Relaxed structures from a DFT study of an O vacancy holding one H in amorphous In-Ga oxide (In:Ga = 1:5)

They can include metastable forms and reference structures, such as a clean host or a free molecule. Learned potentials proposed many of the starting structures, and made any amorphous part.

A periodic cell (Ga60HIn12O107, charge +1), relaxed in r2SCAN:
180
Lattice="12.9771 0 0 0 12.9771 0 0 0 12.9771" pbc="T T T"
Ga 8.121 2.071 0.012
O 6.613 3.314 0.12
O 4.441 4.521 0.096
Ga 2.662 8.457 0.185
O 12.22 10.383 0.167
Ga 0.372 3.813 0.252
Ga 8.083 9.234 0.254
Ga 11.185 7.581 0.366
In 10.61 11.724 0.376
Ga 6.234 5.217 0.454
O 2.207 12.64 0.739
O 1.082 2.274 0.838
O 8.082 5.592 0.814
O 9.72 2.765 0.885
O 5.061 12.251 0.868
O 4.032 1.806 1.074
Ga 3.144 5.386 1.117
In 7.355 12.083 1.059
Ga 10.239 4.569 1.233
O 3.52 7.168 1.166
O 7.186 8.069 1.403
O 9.776 8.159 1.371
O 8.904 10.561 1.423
Ga 5.709 2.399 1.524
O 12.6 7.872 1.516
O 7.179 1.217 1.578
O 12.12 4.384 1.569
O 1.82 9.498 1.565
O 4.645 9.567 1.613
Ga 12.923 9.854 1.808
Ga 2.497 2.39 1.947
O 5.614 5.99 2.116
Ga 5.484 7.919 2.103
Ga 8.593 6.874 2.158
O 10.57 12.762 2.179
Ga 10.346 1.605 2.258
O 2.99 4.101 2.486
O 0.235 11.662 2.467
Ga 1.796 12.55 2.515
Ga 3.192 9.845 2.711
Ga 4.923 12.33 2.739
O 9.638 5.311 2.837
O 6.328 3.43 2.927
Ga 0.011 7.011 3.049
Ga 9.524 9.541 2.956
O 11.335 10.059 3.007
O 6.593 11.599 2.972
O 1.736 6.297 3.243
O 3.271 11.607 3.232
O 1.983 1.218 3.353
O 11.813 2.004 3.353
Ga 11.661 11.877 3.543
O 5.103 0.922 3.663
O 9.262 2.051 3.717
Ga 5.863 5.025 3.687
O 8.847 7.903 3.709
In 12.329 3.959 3.764
O 5.936 8.266 3.92
In 7.227 1.828 3.993
O 0.6 8.495 4.106
Ga 2.591 4.871 4.218
O 12.02 6.002 4.224
O 3.405 8.757 4.164
O 8.893 10.529 4.488
O 1.251 3.66 4.631
O 7.285 5.8 4.625
Ga 2.126 7.571 4.619
O 4.377 5.055 4.744
Ga 7.296 11.443 4.67
In 9.212 4.871 4.857
Ga 7.412 7.672 4.885
Ga 10.704 1.668 4.982
O 10.857 12.78 4.974
Ga 1.468 1.851 5.064
O 12.886 11.324 5.057
O 7.58 0.21 5.26
Ga 4.903 9.045 5.328
Ga 4.683 1.229 5.436
O 10.956 3.552 5.435
Ga 12.771 9.558 5.381
O 5.841 10.668 5.523
O 5.909 2.58 5.574
O 2.404 6.27 5.839
O 11.316 8.511 5.881
O 12.972 1.363 6.016
Ga 11.661 6.672 5.964
O 2.977 1.604 6.071
O 8.428 3.477 6.139
O 7.95 8.523 6.408
Ga 11.94 12.208 6.414
O 5.441 7.672 6.512
In 9.427 9.925 6.481
O 10.093 5.913 6.557
O 3.642 9.922 6.555
In 4.452 5.896 6.725
O 4.811 0.031 6.822
O 10.034 1.397 6.818
Ga 8.371 0.551 6.925
Ga 6.845 3.221 7.021
O 0.804 9.44 6.957
Ga 4.817 11.237 7.107
Ga 10.182 3.233 7.232
O 12.915 6.522 7.219
O 11.119 10.729 7.248
O 8.352 11.745 7.353
Ga 2.457 9.251 7.726
O 5.817 4.553 7.819
Ga 1.568 5.981 7.83
Ga 3.309 0.882 7.899
Ga 0.076 1.618 7.902
O 3.135 4.804 7.914
O 7.385 1.721 8.033
O 12.623 12.767 8.027
O 11.937 3.075 8.245
In 6.763 8.328 8.189
In 12.134 8.987 8.156
O 2.573 7.489 8.325
Ga 9.772 6.184 8.433
O 5.795 10.398 8.405
O 1.801 1.954 8.553
O 9.303 4.082 8.611
O 8.008 6.632 8.643
O 4.586 1.959 8.703
O 3.11 12.208 8.656
O 10.467 7.968 8.815
Ga 7.375 11.205 8.826
Ga 4.226 3.734 8.936
O 8.242 9.638 9.121
O 0.899 5.215 9.489
O 5.462 7.258 9.498
O 2.564 9.751 9.516
O 11.126 5.62 9.734
O 0.263 8.066 9.695
Ga 12.239 4.109 9.785
In 6.712 5.535 9.785
Ga 12.258 12.213 9.757
In 6.366 1.497 9.902
O 11.831 10.386 9.972
O 7.379 12.552 10.075
O 12.951 1.092 10.197
Ga 2.074 8.059 10.155
O 10.545 0.105 10.282
O 5.657 3.782 10.278
Ga 2.695 11.449 10.259
Ga 1.65 2.152 10.421
Ga 9.216 3.509 10.356
In 9.801 9.206 10.413
O 3.082 3.56 10.648
Ga 12.219 6.836 10.59
O 10.904 3.131 10.983
O 8.389 5.007 10.996
O 3.009 6.65 11.014
O 0.871 11.588 11.044
Ga 8.939 12.522 11.034
O 8.181 2.124 11.055
Ga 1.95 5.058 11.06
Ga 11.467 1.427 11.242
Ga 4.795 7.338 11.208
O 0.462 3.5 11.287
O 2.337 0.884 11.527
Ga 12.875 9.789 11.472
O 5.107 1.42 11.65
O 11.444 8.273 11.651
O 9.52 10.868 11.696
O 3.903 11.599 11.665
Ga 4.699 3.227 11.795
H 12.952 6.119 11.77
O 8.599 8.098 11.82
O 6.152 6.316 11.919
O 1.404 8.741 11.874
O 4.208 8.873 12.063
Ga 8.72 6.31 12.188
Ga 0.913 0.03 12.438
Ga 3.857 0.303 12.646
O 12.056 0.377 12.677
O 6.788 10.493 12.695
O 8.801 0.206 12.794
Ga 4.946 10.475 12.801
O 10.482 5.894 12.889
O 1.686 5.105 12.964

A periodic cell (Ga60HIn12O107, charge +1), relaxed in HSE06:
180
Lattice="12.9771 0 0 0 12.9771 0 0 0 12.9771" pbc="T T T"
Ga 8.125 2.084 0.014
O 6.641 3.341 0.121
O 4.445 4.485 0.12
Ga 2.631 8.441 0.16
O 12.21 10.394 0.186
Ga 0.376 3.805 0.255
Ga 8.079 9.237 0.268
Ga 6.229 5.234 0.446
Ga 11.195 7.594 0.37
In 10.608 11.736 0.375
O 2.198 12.648 0.735
O 8.067 5.622 0.816
O 1.091 2.28 0.852
O 9.721 2.772 0.896
O 5.059 12.246 0.854
In 7.347 12.089 1.041
O 4.041 1.783 1.105
Ga 3.131 5.378 1.099
O 3.477 7.154 1.136
Ga 10.269 4.566 1.26
O 7.205 8.083 1.426
O 9.784 8.166 1.373
O 8.902 10.571 1.417
O 7.161 1.218 1.548
Ga 5.712 2.427 1.487
O 12.594 7.883 1.537
O 1.821 9.497 1.547
O 12.134 4.371 1.583
O 4.659 9.551 1.605
Ga 12.925 9.857 1.818
Ga 2.506 2.389 1.954
O 5.604 6.01 2.107
Ga 5.513 7.935 2.119
Ga 8.613 6.879 2.162
O 10.6 12.766 2.17
Ga 10.34 1.602 2.255
O 2.976 4.109 2.475
O 0.255 11.644 2.501
Ga 1.801 12.553 2.509
Ga 3.202 9.847 2.68
Ga 4.92 12.35 2.719
O 9.62 5.305 2.842
O 6.312 3.42 2.923
Ga 9.524 9.551 2.946
O 6.59 11.615 2.95
O 11.329 10.065 3.01
Ga 0.005 7.008 3.061
O 1.723 6.289 3.235
O 3.28 11.606 3.199
O 1.988 1.214 3.355
O 11.775 2.034 3.363
Ga 11.669 11.872 3.548
O 5.11 0.897 3.699
O 9.224 2.009 3.7
Ga 5.88 5.031 3.665
O 8.857 7.919 3.707
In 12.344 3.955 3.8
O 5.945 8.263 3.932
In 7.195 1.813 3.979
O 0.607 8.48 4.127
O 3.416 8.776 4.144
Ga 2.604 4.876 4.215
O 11.999 5.995 4.21
O 8.873 10.538 4.479
O 1.273 3.651 4.622
O 7.299 5.815 4.604
Ga 2.155 7.568 4.575
Ga 7.274 11.451 4.645
O 4.403 5.016 4.727
In 9.219 4.896 4.875
Ga 7.429 7.683 4.885
Ga 10.644 1.674 4.964
O 10.883 12.798 4.965
Ga 1.5 1.848 5.073
O 12.868 11.298 5.077
O 7.567 0.203 5.258
Ga 4.901 9.031 5.329
O 10.939 3.547 5.437
Ga 12.799 9.537 5.415
Ga 4.701 1.212 5.468
O 5.836 10.658 5.509
O 5.93 2.555 5.586
O 2.478 6.284 5.79
O 0.042 1.345 6.025
Ga 11.693 6.641 5.982
O 11.379 8.48 5.969
O 2.998 1.594 6.089
O 8.435 3.504 6.142
O 7.958 8.54 6.408
Ga 11.946 12.225 6.409
O 5.45 7.662 6.511
In 9.387 9.98 6.467
O 10.09 5.939 6.558
O 3.646 9.901 6.566
In 4.477 5.874 6.684
O 4.806 0.009 6.848
O 10.002 1.396 6.797
Ga 8.344 0.552 6.925
Ga 6.861 3.227 7.019
O 0.79 9.437 7.004
O 12.959 6.211 7.127
Ga 4.831 11.215 7.09
Ga 10.184 3.221 7.237
O 11.079 10.755 7.234
O 8.328 11.751 7.368
Ga 2.454 9.234 7.733
O 5.821 4.549 7.806
Ga 1.597 5.931 7.84
Ga 3.312 0.87 7.922
Ga 0.091 1.619 7.892
O 3.164 4.799 7.889
O 7.376 1.725 8.037
O 12.595 12.781 8.033
In 6.769 8.325 8.184
In 12.083 9.082 8.189
O 11.928 3.042 8.261
O 2.552 7.471 8.316
Ga 9.766 6.183 8.431
O 5.803 10.389 8.394
O 1.8 1.949 8.566
O 9.304 4.073 8.61
O 8.003 6.63 8.639
O 4.588 1.952 8.724
O 3.075 12.211 8.675
Ga 7.366 11.202 8.846
Ga 4.247 3.734 8.914
O 10.491 7.959 8.885
O 8.234 9.638 9.139
O 0.914 5.18 9.495
O 5.478 7.279 9.508
O 2.561 9.732 9.52
O 0.239 8.036 9.623
O 11.12 5.605 9.718
Ga 12.247 4.111 9.773
In 6.71 5.562 9.804
Ga 12.256 12.241 9.767
In 6.374 1.506 9.912
O 11.843 10.414 9.986
Ga 2.029 8.046 10.133
O 7.386 12.56 10.079
O 12.962 1.072 10.221
O 10.546 0.121 10.294
O 5.658 3.806 10.267
Ga 2.693 11.429 10.264
Ga 1.652 2.161 10.426
Ga 9.219 3.526 10.359
In 9.775 9.204 10.441
O 3.084 3.576 10.639
Ga 12.172 6.867 10.554
O 10.901 3.135 10.982
O 8.399 5.037 10.989
O 2.99 6.664 11.003
Ga 8.946 12.534 11.037
O 8.178 2.145 11.059
Ga 1.943 5.062 11.058
O 0.883 11.587 11.065
Ga 11.476 1.441 11.245
Ga 4.769 7.356 11.197
O 0.452 3.479 11.291
O 2.341 0.909 11.543
Ga 12.872 9.828 11.497
O 5.108 1.448 11.656
H 12.925 6.129 11.725
O 11.44 8.292 11.656
O 9.533 10.885 11.692
O 3.907 11.607 11.66
Ga 4.68 3.248 11.763
O 8.598 8.097 11.843
O 6.107 6.317 11.912
O 1.365 8.728 11.853
O 4.183 8.883 12.062
Ga 8.743 6.309 12.208
Ga 0.916 0.046 12.431
Ga 3.857 0.312 12.643
O 12.058 0.381 12.674
O 6.785 10.491 12.699
O 8.799 0.21 12.794
Ga 4.942 10.475 12.793
O 1.677 5.1 12.946
O 10.488 5.902 12.922

A periodic cell (Ga60HIn12O107, charge +1), relaxed in r2SCAN:
180
Lattice="12.9771 0 0 0 12.9771 0 0 0 12.9771" pbc="T T T"
Ga 8.087 2.047 0.059
O 6.623 3.337 0.132
O 4.466 4.495 0.123
O 12.171 10.138 0.132
O 1.252 2.107 0.198
Ga 2.67 8.374 0.206
Ga 8.214 9.266 0.218
Ga 11.28 7.553 0.29
Ga 6.264 5.237 0.492
In 10.686 11.604 0.455
O 2.226 12.627 0.598
O 8.159 5.581 0.813
O 9.688 2.808 0.93
Ga 3.006 5.311 0.943
O 5.078 12.218 0.861
O 4.021 1.757 0.98
In 7.364 12.069 1.11
O 3.391 7.051 1.216
Ga 10.046 4.638 1.348
O 9.814 8.158 1.261
O 7.25 8.116 1.374
Ga 5.636 2.432 1.496
H 12.501 4.612 1.46
O 1.84 9.475 1.545
O 8.927 10.581 1.496
O 7.113 1.234 1.603
Ga 2.364 2.264 1.645
O 12.591 7.799 1.575
O 4.661 9.532 1.671
Ga 12.923 9.719 1.808
O 5.715 6.071 2.133
Ga 8.607 6.96 2.14
Ga 10.382 1.619 2.239
O 12.014 5.013 2.238
Ga 5.594 7.985 2.15
O 10.6 12.773 2.2
O 2.765 3.976 2.281
O 0.224 11.555 2.414
Ga 1.786 12.437 2.353
Ga 3.18 9.766 2.738
Ga 4.889 12.295 2.717
O 6.221 3.468 2.912
O 9.454 5.371 2.955
Ga 9.496 9.607 3.034
O 11.31 10.044 3.04
O 6.557 11.573 2.995
O 1.832 1.176 3.124
Ga 12.814 6.776 3.066
O 3.235 11.566 3.182
O 1.626 6.176 3.336
O 11.774 2.124 3.374
Ga 11.685 11.86 3.534
O 5.052 0.9 3.622
O 9.201 2.03 3.662
Ga 5.833 5.077 3.701
O 8.828 7.962 3.712
In 7.164 1.833 3.903
Ga 2.569 4.708 4.006
O 5.936 8.341 3.959
In 12.332 3.983 4.141
O 0.524 8.421 4.081
O 3.353 8.705 4.213
O 8.845 10.58 4.54
O 12.013 6.045 4.574
Ga 2.047 7.501 4.607
O 1.319 3.555 4.72
O 4.255 5.101 4.659
O 7.193 5.829 4.741
Ga 7.219 11.448 4.711
Ga 10.554 1.649 4.933
Ga 1.501 1.698 4.918
Ga 7.383 7.704 4.905
O 10.865 12.803 4.933
In 9.161 4.974 4.979
O 12.874 11.338 5.062
O 7.493 0.248 5.218
Ga 12.83 9.558 5.346
Ga 4.729 1.142 5.417
Ga 4.843 9.065 5.383
O 5.857 2.587 5.528
O 10.845 3.495 5.528
O 5.815 10.662 5.598
O 0.04 1.252 5.947
O 2.969 1.392 5.97
O 2.321 6.383 5.993
O 11.346 8.633 6.06
O 8.368 3.523 6.198
Ga 11.648 6.798 6.216
O 7.988 8.49 6.427
Ga 11.957 12.313 6.392
O 5.423 7.661 6.516
In 9.351 10.012 6.526
O 3.626 9.966 6.595
In 4.343 5.92 6.7
O 10.075 5.948 6.659
O 9.929 1.328 6.785
O 4.941 0.04 6.863
Ga 8.241 0.55 6.897
Ga 6.747 3.229 6.996
O 0.818 9.516 6.96
Ga 4.784 11.245 7.248
Ga 10.064 3.127 7.255
O 10.992 10.955 7.269
O 8.201 11.754 7.298
O 12.815 6.488 7.565
Ga 3.352 0.837 7.849
Ga 0.124 1.612 7.777
O 5.713 4.573 7.768
Ga 1.612 6.157 7.848
Ga 2.447 9.35 7.81
O 7.334 1.749 8.027
O 3.043 4.855 8.028
O 12.608 12.816 8.097
O 11.896 2.959 8.187
In 6.784 8.315 8.17
In 12.073 9.386 8.152
O 2.671 7.589 8.346
O 1.804 1.859 8.492
Ga 9.754 6.051 8.51
O 5.842 10.337 8.465
O 3.242 12.132 8.587
O 4.557 1.974 8.684
O 9.308 4.007 8.674
O 8.052 6.634 8.708
Ga 4.249 3.764 8.923
O 10.716 7.856 8.907
Ga 7.418 11.158 8.854
O 8.438 9.639 8.985
O 5.56 7.318 9.552
O 2.714 9.758 9.603
O 11.169 5.494 9.743
O 0.329 8.562 9.652
Ga 12.005 3.87 9.789
O 0.985 6.056 9.827
Ga 12.25 12.253 9.845
In 6.352 1.44 9.88
In 6.731 5.573 9.862
Ga 12.254 6.998 9.853
O 11.644 10.477 10.04
O 7.416 12.504 10.093
O 5.713 3.79 10.245
Ga 2.131 8 10.171
Ga 1.756 2.111 10.345
Ga 2.741 11.493 10.274
O 10.512 0.082 10.393
Ga 9.124 3.423 10.412
In 9.866 9.152 10.443
O 0.016 1.013 10.527
O 3.147 3.554 10.63
O 0.582 3.586 10.765
O 10.825 2.991 10.992
O 8.445 5 11.004
Ga 2.065 5.114 10.993
O 0.859 11.499 10.992
O 8.106 2.075 11.102
O 3.208 6.643 11.052
Ga 8.926 12.431 11.134
O 2.509 0.661 11.209
Ga 4.895 7.392 11.261
Ga 12.932 9.672 11.367
Ga 11.395 1.327 11.462
O 11.602 8.025 11.511
O 5.172 1.427 11.636
O 4.035 11.56 11.62
Ga 4.774 3.243 11.777
O 8.631 8.056 11.772
O 9.456 10.757 11.82
O 1.426 8.57 11.887
O 6.216 6.309 11.955
Ga 8.847 6.289 12.193
O 4.261 8.851 12.174
Ga 0.938 0.163 12.295
Ga 3.921 0.251 12.56
O 6.835 10.482 12.729
O 12.032 0.233 12.812
Ga 0.174 3.626 12.811
O 1.588 5.017 12.783
Ga 4.994 10.454 12.826
O 8.787 0.198 12.854
O 10.562 5.822 12.95

A periodic cell (Ga60HIn12O107, charge +1), relaxed in HSE06:
180
Lattice="12.9771 0 0 0 12.9771 0 0 0 12.9771" pbc="T T T"
O 10.575 5.834 0.01
Ga 8.085 2.059 0.061
O 6.649 3.36 0.137
O 4.477 4.463 0.134
O 12.172 10.137 0.136
O 1.234 2.094 0.201
Ga 2.652 8.365 0.204
Ga 8.208 9.269 0.229
Ga 11.294 7.568 0.313
Ga 6.272 5.25 0.496
In 10.694 11.6 0.45
O 2.22 12.634 0.593
O 8.162 5.599 0.828
O 5.077 12.212 0.844
O 9.686 2.809 0.943
Ga 2.996 5.288 0.91
O 4.02 1.739 0.989
In 7.36 12.07 1.091
O 3.334 7.023 1.194
O 9.835 8.16 1.293
Ga 10.093 4.626 1.367
O 7.282 8.122 1.4
Ga 5.629 2.459 1.459
H 12.533 4.625 1.496
O 8.929 10.584 1.485
O 7.088 1.237 1.585
Ga 2.358 2.245 1.634
O 12.597 7.802 1.604
O 1.846 9.469 1.552
O 4.672 9.509 1.672
Ga 12.93 9.723 1.808
O 5.706 6.088 2.128
Ga 10.373 1.609 2.24
Ga 8.637 6.951 2.155
Ga 5.638 8.003 2.177
O 10.625 12.771 2.184
O 2.745 3.964 2.255
O 12.04 5.007 2.261
Ga 1.791 12.429 2.346
O 0.236 11.545 2.427
Ga 3.195 9.755 2.733
Ga 4.889 12.297 2.695
O 6.193 3.458 2.908
O 9.473 5.356 2.963
Ga 9.504 9.597 3.015
O 11.31 10.051 3.029
O 6.558 11.58 2.97
O 1.833 1.165 3.121
Ga 12.833 6.777 3.09
O 3.244 11.557 3.155
O 11.739 2.143 3.381
O 1.635 6.17 3.36
Ga 11.691 11.853 3.532
O 5.052 0.872 3.636
O 9.17 1.983 3.652
Ga 5.835 5.078 3.685
O 8.842 7.959 3.722
In 7.136 1.8 3.869
Ga 2.576 4.687 3.974
O 5.956 8.344 3.981
O 0.541 8.406 4.117
In 12.333 3.972 4.165
O 3.371 8.706 4.213
O 8.83 10.571 4.521
O 4.253 5.087 4.639
O 12.023 6.03 4.58
Ga 2.075 7.497 4.609
O 1.324 3.544 4.699
O 7.203 5.834 4.715
Ga 7.204 11.439 4.685
Ga 10.521 1.645 4.925
Ga 1.52 1.691 4.919
Ga 7.403 7.705 4.916
O 10.887 12.81 4.928
In 9.161 4.98 4.987
O 12.865 11.319 5.064
O 7.479 0.228 5.211
Ga 4.739 1.128 5.425
Ga 4.848 9.054 5.4
Ga 12.847 9.546 5.374
O 5.881 2.557 5.513
O 10.828 3.488 5.523
O 5.806 10.66 5.586
O 0.07 1.238 5.947
O 2.986 1.395 5.972
O 2.358 6.418 6.012
O 11.367 8.618 6.074
O 8.37 3.554 6.216
Ga 11.66 6.786 6.219
O 7.991 8.508 6.436
Ga 11.962 12.3 6.387
O 5.427 7.648 6.527
In 9.344 10.033 6.497
O 3.629 9.955 6.61
In 4.351 5.903 6.675
O 10.076 5.955 6.656
O 9.894 1.331 6.763
O 4.934 0.031 6.872
Ga 8.218 0.537 6.89
Ga 6.748 3.222 6.98
O 0.809 9.546 6.995
O 10.988 10.934 7.249
Ga 4.788 11.238 7.24
Ga 10.051 3.119 7.252
O 8.212 11.748 7.316
O 12.831 6.461 7.549
O 5.686 4.548 7.721
Ga 0.123 1.603 7.769
Ga 1.624 6.175 7.845
Ga 2.441 9.364 7.829
Ga 3.358 0.834 7.857
O 7.318 1.742 8.018
O 3.046 4.875 8.029
O 12.581 12.818 8.092
O 11.89 2.945 8.173
In 6.791 8.313 8.178
In 12.054 9.377 8.16
O 2.651 7.609 8.367
O 5.85 10.338 8.45
O 1.801 1.846 8.485
Ga 9.751 6.048 8.506
O 3.231 12.133 8.592
O 4.556 1.975 8.701
O 9.325 4.004 8.681
O 8.04 6.614 8.695
Ga 4.258 3.773 8.897
O 10.707 7.858 8.93
Ga 7.417 11.154 8.865
O 8.409 9.629 9.04
O 5.583 7.34 9.578
O 2.694 9.762 9.619
O 11.175 5.494 9.728
O 0.303 8.571 9.663
Ga 11.997 3.864 9.766
O 0.977 6.088 9.844
Ga 12.246 12.258 9.845
In 6.359 1.447 9.881
In 6.743 5.61 9.91
Ga 12.239 7.006 9.888
O 11.638 10.483 10.041
O 7.42 12.514 10.09
O 5.708 3.835 10.225
Ga 2.102 7.997 10.176
Ga 1.754 2.118 10.329
Ga 2.734 11.494 10.275
O 10.508 0.088 10.39
Ga 9.126 3.443 10.418
O 0.014 1.013 10.518
In 9.863 9.161 10.459
O 3.145 3.568 10.61
O 0.582 3.587 10.726
O 10.824 2.989 10.976
O 8.468 5.031 11.012
Ga 2.051 5.116 10.977
O 0.853 11.51 10.987
O 8.096 2.105 11.1
O 3.197 6.648 11.053
Ga 8.928 12.441 11.133
O 2.504 0.681 11.213
Ga 4.872 7.405 11.265
Ga 11.398 1.331 11.448
Ga 12.931 9.687 11.363
O 11.593 8.024 11.529
O 5.168 1.459 11.627
O 4.032 11.574 11.613
Ga 4.755 3.269 11.736
O 8.657 8.061 11.805
O 9.465 10.777 11.821
O 1.411 8.578 11.889
O 6.19 6.321 11.969
Ga 8.877 6.294 12.225
O 4.242 8.859 12.184
Ga 0.936 0.181 12.293
Ga 3.918 0.263 12.55
O 6.83 10.476 12.734
O 8.763 0.21 12.847
O 12.026 0.224 12.787
Ga 0.148 3.61 12.798
O 1.583 4.984 12.759
Ga 4.988 10.459 12.815
